Relaxed crystal structures

MnCoSi (P-62m), relaxed in r2SCAN:
{"group": "P-62m", "cell": {"a": 6.192, "c": 3.252}, "sites": [["Mn", "3f", 0.4039, 0, 0], ["Co", "3g", 0.7457, 0, 0.5], ["Si", "1a", 0, 0, 0], ["Si", "2d", "1/3", "2/3", 0.5]]}
